Relaxed point defects in Dy2O3 (C2/m)

Each is one defect in a periodic cell, named by the atoms that it adds and removes. Nearby atoms may have rearranged, and its site needn't be the most stable one. Unless it was free, the lattice is the bulk crystal's, which may come from another functional.

One interstitial Co atom (CoDy30O45, charge -1), loosely relaxed in r2SCAN:
76
Lattice="-5.4484 1.7426 -8.4656 1.5074 -6.9705 -8.4623 -6.9558 -8.7131 -0.0033" pbc="T T T"
Dy -8.51 -10.478 -15.766
Dy -4.643 -6.974 -15.362
O -9.559 -12.232 -14.527
O -4.939 -8.667 -14.024
O -4.752 -5.326 -13.972
O -7.358 -10.446 -13.773
O -7.368 -6.905 -13.716
Dy -9.648 -10.435 -12.778
Dy -2.774 -5.231 -12.791
Dy -6.617 -12.2 -12.574
Dy -6.634 -8.67 -12.584
Dy -6.514 -5.192 -12.585
O -8.867 -12.212 -11.689
O -8.909 -8.67 -11.652
O -1.97 -6.986 -11.681
O -4.63 -8.611 -11.411
O -4.506 -5.188 -11.327
O -4.362 -1.74 -11.274
O -6.838 -13.996 -10.873
O -6.776 -10.431 -10.874
O -6.834 -3.409 -10.877
O -6.836 -6.905 -10.834
Dy -4.606 -10.435 -10.152
Dy -11.637 -8.701 -9.99
Dy -4.767 -6.958 -10.034
Dy -4.749 -3.454 -9.98
Dy -7.967 -5.217 -9.669
Dy -7.861 -12.205 -9.61
Dy -7.843 -8.711 -9.6
Dy -0.931 -7.021 -9.648
O -2.968 -7.116 -8.818
O -2.961 -3.464 -8.782
O -9.885 -8.705 -8.714
O -9.963 -5.234 -8.736
O -3.04 -10.466 -8.63
O -5.535 -8.664 -8.497
O -5.457 1.683 -8.474
O -5.482 -12.224 -8.43
O -5.375 -5.206 -8.423
O -5.441 -1.754 -8.448
O -0.972 -5.295 -8.281
O -7.886 -10.462 -8.219
O -0.952 -8.764 -8.203
O -7.93 -6.92 -8.222
O -7.97 -3.49 -8.241
Dy -3.111 -5.311 -7.517
Dy -2.965 -8.724 -7.259
Dy -9.963 -6.969 -7.297
Dy -2.955 -1.755 -7.278
Dy -6.135 -10.426 -6.917
Dy -6.226 -6.968 -6.86
Dy -6.285 -3.428 -6.855
Dy 0.638 -5.211 -6.746
O -4.112 -7.025 -6.113
O -4.047 -0.01 -6.078
O -4.039 -10.402 -6.049
O -4.248 -3.211 -6.016
O -6.383 -5.204 -5.569
Co -2.638 -4.067 -5.603
O -6.143 -12.077 -5.496
O -6.343 -8.701 -5.548
O -1.182 -5.206 -5.402
O -8.823 -6.973 -5.325
O -1.795 -1.733 -5.287
Dy -4.301 -8.695 -4.338
Dy -4.431 -5.254 -4.312
Dy -4.369 -1.734 -4.302
Dy -8.089 -8.699 -4.141
Dy -0.845 -3.401 -4.057
O -3.534 -6.932 -3.208
O -6.035 -8.725 -2.881
O -6.183 -5.303 -2.884
O -4.048 -3.469 -2.895
O -1.346 -1.816 -2.39
Dy -6.314 -6.992 -1.51
Dy -2.553 -3.492 -1.188

One interstitial Co atom (CoDy30O45, charge +2, atomic moments summing to 2.9 μB), loosely relaxed in r2SCAN:
76
Lattice="-5.4484 1.7426 -8.4656 1.5074 -6.9705 -8.4623 -6.9558 -8.7131 -0.0033" pbc="T T T"
Dy -8.429 -10.47 -15.811
Dy -4.762 -6.95 -15.316
O -9.478 -12.194 -14.535
O -4.851 -8.702 -14.037
O -4.844 -5.17 -14.047
O -7.28 -10.462 -13.801
O -7.245 -6.934 -13.838
Dy -9.728 -10.445 -12.817
Dy -2.808 -5.236 -12.822
Dy -6.591 -5.179 -12.657
Dy -6.584 -12.215 -12.632
Dy -6.596 -8.691 -12.624
O -8.981 -12.196 -11.7
O -8.931 -8.724 -11.68
O -1.958 -6.987 -11.724
O -4.549 -8.703 -11.413
O -4.546 -5.234 -11.405
O -4.516 -1.728 -11.407
O -6.831 -6.973 -10.904
O -6.807 -3.473 -10.916
O -6.828 -13.925 -10.835
O -6.81 -10.484 -10.814
Dy -4.657 -10.465 -10.125
Dy -11.678 -8.681 -10.069
Dy -4.754 -6.982 -10.082
Dy -4.731 -3.495 -10.078
Dy -7.936 -12.197 -9.726
Dy -0.922 -6.941 -9.662
Dy -7.92 -5.248 -9.694
Dy -7.862 -8.737 -9.641
O -9.906 -8.697 -8.78
O -2.961 -6.982 -8.798
O -9.932 -5.259 -8.759
O -2.989 -10.431 -8.708
O -3.015 -3.48 -8.743
O -5.327 -12.208 -8.476
O -5.517 -8.733 -8.531
O 1.443 -6.95 -8.534
O -5.415 -5.246 -8.476
O -5.422 -1.708 -8.47
O -0.96 -8.693 -8.265
O -7.908 -6.974 -8.266
O -7.926 -3.495 -8.292
O -7.975 -10.624 -8.061
O -1.02 -5.067 -8.072
Dy -3.241 -5.3 -7.416
Dy -3.249 -1.67 -7.403
Dy -2.952 -8.694 -7.317
Dy -9.901 -6.975 -7.324
Dy -6.03 -13.999 -6.994
Dy -6.014 -10.406 -7.006
Dy -6.255 -7.001 -6.867
Dy -6.283 -3.488 -6.859
Co -1.302 -3.483 -6.699
O -4.111 -7.006 -6.11
O -4.169 -3.487 -6.121
O -4.121 0.038 -6.109
O -4.029 -10.466 -6.048
O -6.492 -12.199 -5.685
O -6.356 -8.779 -5.599
O -6.36 -5.251 -5.582
O -1.935 -5.059 -5.401
O -1.947 -1.909 -5.392
O -8.777 -7.006 -5.349
Dy -4.313 -8.725 -4.354
Dy -4.323 -5.207 -4.38
Dy -4.327 -1.759 -4.36
Dy -8.109 -8.775 -4.203
Dy -1.122 -3.483 -3.971
O -3.512 -6.954 -3.262
O -3.587 -3.486 -3.162
O -6.057 -8.715 -2.965
O -6.049 -5.234 -2.969
O -1.364 -1.739 -2.434
Dy -6.201 -6.962 -1.649
Dy -2.495 -3.471 -1.162

One interstitial Co atom (CoDy30O45, charge +4, atomic moments summing to 2.9 μB), loosely relaxed in r2SCAN:
76
Lattice="-5.4484 1.7426 -8.4656 1.5074 -6.9705 -8.4623 -6.9558 -8.7131 -0.0033" pbc="T T T"
Dy -8.435 -10.481 -15.801
Dy -4.776 -6.946 -15.322
O -9.465 -12.202 -14.508
O -4.86 -8.705 -14.057
O -4.849 -5.14 -14.072
O -7.203 -6.918 -13.875
O -7.291 -10.464 -13.77
Dy -9.663 -10.449 -12.789
Dy -2.809 -5.238 -12.83
Dy -6.59 -8.67 -12.666
Dy -6.566 -5.204 -12.652
Dy -6.602 -12.229 -12.635
O -1.911 -7.022 -11.791
O -8.929 -12.218 -11.717
O -8.925 -8.69 -11.687
O -4.575 -8.678 -11.427
O -4.551 -5.242 -11.431
O -4.511 -1.733 -11.43
O -6.834 -6.93 -10.94
O -6.842 -3.495 -10.933
O -6.854 -13.922 -10.723
O -6.836 -10.475 -10.7
Dy -4.629 -10.457 -10.165
Dy -11.647 -8.691 -10.063
Dy -4.754 -6.964 -10.074
Dy -4.749 -3.511 -10.091
Dy -0.912 -7.012 -9.765
Dy -7.926 -12.194 -9.709
Dy -7.836 -8.653 -9.724
Dy -7.959 -5.234 -9.709
O -9.845 -8.756 -8.789
O -2.911 -6.904 -8.821
O -3.03 -3.473 -8.824
O -3.031 -10.407 -8.668
O -9.961 -5.287 -8.742
O -5.524 -8.695 -8.557
O -5.291 -12.221 -8.48
O -5.419 -5.23 -8.489
O -5.431 -1.709 -8.494
O -0.965 -8.688 -8.28
O -7.897 -6.955 -8.287
O -7.958 -3.501 -8.296
O -7.986 -10.852 -7.787
O -1.035 -4.818 -7.79
Dy -3.306 -5.244 -7.438
Dy -3.317 -1.717 -7.432
Dy -2.927 -8.639 -7.321
Dy -9.861 -7.013 -7.326
Dy -5.925 -14.039 -7.075
Dy -5.894 -10.384 -7.11
Dy -6.276 -6.993 -6.861
Dy -6.313 -3.495 -6.87
Co -1.222 -3.481 -6.505
O -4.099 -6.966 -6.117
O -4.193 -3.481 -6.141
O -4.104 0.009 -6.125
O -4.024 -10.479 -6.016
O -6.504 -12.199 -5.71
O -6.352 -8.822 -5.653
O -6.372 -5.242 -5.588
O -8.713 -7.033 -5.367
O -1.941 -4.896 -5.418
O -1.939 -2.063 -5.407
Dy -4.341 -8.724 -4.371
Dy -4.372 -5.205 -4.374
Dy -4.375 -1.768 -4.37
Dy -8.077 -8.811 -4.262
Dy -1.138 -3.493 -3.821
O -3.569 -6.949 -3.262
O -3.651 -3.483 -3.116
O -6.098 -8.731 -3
O -6.095 -5.234 -2.987
O -1.365 -1.755 -2.431
Dy -6.18 -6.966 -1.683
Dy -2.543 -3.479 -1.117
O -0.077 -0.007 -0.097

One interstitial Co atom (CoDy60O90, atomic moments summing to 1 μB), relaxed in r2SCAN:
151
Lattice="-5.4484 8.7131 -8.4656 -5.4484 -8.7131 -8.4656 -13.9116 0 -0.0066" pbc="T T T"
O -20.336 0.005 -16.668
Dy -22.368 0.012 -15.765
Dy -18.587 -0.005 -15.365
O -9.546 -1.737 -14.52
O -16.494 -0.014 -14.548
O -9.534 1.767 -14.538
O -18.775 -1.734 -14.019
O -11.808 0.013 -14.022
O -18.767 1.726 -14.028
O -14.311 -1.741 -13.762
O -14.33 1.736 -13.768
O -21.294 -0.001 -13.738
Dy -9.757 -3.484 -12.792
Dy -16.697 -1.736 -12.815
Dy -9.748 0.006 -12.796
Dy -16.723 1.729 -12.818
Dy -9.627 3.502 -12.815
Dy -13.537 -3.485 -12.606
Dy -20.509 -1.737 -12.588
Dy -13.547 0.005 -12.603
Dy -20.482 1.729 -12.586
Dy -13.667 3.501 -12.587
O -15.924 -3.484 -11.672
O -15.91 0 -11.666
O -8.76 5.228 -11.696
O -8.983 -5.228 -11.636
O -8.984 -1.741 -11.636
O -8.97 1.738 -11.629
O -15.976 3.471 -11.638
O -18.431 -5.235 -11.387
O -11.488 -3.484 -11.373
O -18.432 -1.733 -11.385
O -11.487 0.015 -11.378
O -18.439 1.725 -11.375
O -11.474 3.56 -11.405
O -18.461 5.228 -11.364
O -13.749 -5.232 -10.879
O -20.705 -3.484 -10.851
O -13.748 -1.736 -10.879
O -20.713 -0.013 -10.856
O -13.758 1.77 -10.862
O -20.687 3.446 -10.852
O -13.862 5.231 -10.772
Dy -11.659 -5.235 -10.055
Dy -18.586 -3.484 -10.096
Dy -11.658 -1.73 -10.056
Dy -11.645 1.782 -10.092
Dy -18.603 3.475 -10.056
Dy -18.604 6.982 -10.056
Dy -18.619 -6.964 -10.04
Dy -18.622 -0.004 -10.035
Dy -11.749 5.232 -9.954
Dy -14.828 -3.484 -9.655
Dy -14.837 -6.982 -9.64
Dy -7.897 -5.223 -9.618
Dy -7.897 -1.747 -9.618
Dy -14.837 0.013 -9.64
Dy -7.881 1.736 -9.615
Dy -14.88 3.49 -9.605
Dy -7.855 5.228 -9.619
Dy -14.881 6.967 -9.604
O -16.858 -3.485 -8.771
O -9.914 5.229 -8.752
O -16.869 -6.975 -8.737
O -9.928 -5.23 -8.724
O -9.928 -1.739 -8.724
O -16.869 0.005 -8.736
O -9.929 1.751 -8.733
O -16.897 3.485 -8.696
O -16.898 6.971 -8.696
O -12.403 -6.987 -8.484
O -19.342 -5.23 -8.48
O -12.391 -3.484 -8.47
O -19.344 -1.74 -8.477
O -12.403 0.019 -8.487
O -12.413 3.484 -8.463
O -5.455 5.228 -8.463
O -12.415 6.974 -8.46
O -5.443 -8.695 -8.449
O -5.443 1.725 -8.446
O -7.917 -6.962 -8.201
O -14.859 -5.228 -8.243
O -7.931 -3.485 -8.181
O -14.861 -1.741 -8.243
O -7.916 -0.008 -8.2
O -14.888 1.739 -8.203
O -7.918 3.482 -8.209
O -14.899 5.228 -8.168
O -7.918 6.974 -8.209
Dy -9.965 -6.977 -7.317
Dy -16.876 -5.223 -7.335
Dy -9.99 -3.484 -7.313
Dy -16.878 -1.747 -7.334
Dy -9.965 0.008 -7.318
Dy -16.921 1.731 -7.299
Dy -9.949 3.49 -7.315
Dy -16.929 5.228 -7.284
Dy -9.949 6.967 -7.315
Dy -6.096 -3.488 -6.979
Dy -13.154 -5.238 -6.884
Dy -13.154 -1.731 -6.884
Dy -13.136 1.748 -6.904
Dy -6.188 3.474 -6.877
Dy -6.187 6.98 -6.878
Dy -6.198 -6.938 -6.847
Dy -6.201 -0.038 -6.84
Dy -13.171 5.229 -6.844
O -3.983 -3.487 -6.16
O -11.07 -5.266 -6.087
O -11.07 -1.702 -6.088
O -4.088 -0.026 -6.071
O -11.044 1.757 -6.083
O -4.098 3.48 -6.054
O -11.052 5.228 -6.089
O -13.297 -3.484 -5.575
O -13.319 0.019 -5.564
O -6.359 1.729 -5.555
O -13.326 3.477 -5.555
O -6.358 5.228 -5.56
O -6.377 -5.164 -5.537
O -6.372 -1.817 -5.528
O -15.781 -5.242 -5.3
O -15.782 -1.728 -5.3
O -8.876 0.006 -5.304
O -15.847 1.744 -5.273
O -8.862 3.484 -5.297
O -15.834 5.228 -5.267
O -9.087 -3.484 -5.236
Dy -11.286 -3.485 -4.35
Dy -11.275 0.015 -4.353
Dy -11.248 3.481 -4.351
Dy -4.179 -1.757 -4.345
Dy -4.299 1.739 -4.33
Co -6.199 -3.485 -4.235
Dy -15.023 -3.485 -4.123
Dy -8.219 -1.759 -4.118
Dy -15.035 0.015 -4.122
Dy -8.098 1.738 -4.137
Dy -15.06 3.48 -4.124
O -10.528 -1.727 -3.174
O -3.516 0.009 -3.165
O -10.464 1.745 -3.201
O -6.02 -1.805 -2.93
O -12.991 0.018 -2.912
O -6.039 1.731 -2.911
O -15.239 -1.703 -2.386
O -8.312 -0.024 -2.395
O -15.263 1.758 -2.391
Dy -6.2 -0.031 -1.62
Dy -2.432 0.008 -1.15
O -4.48 -0.007 -0.266
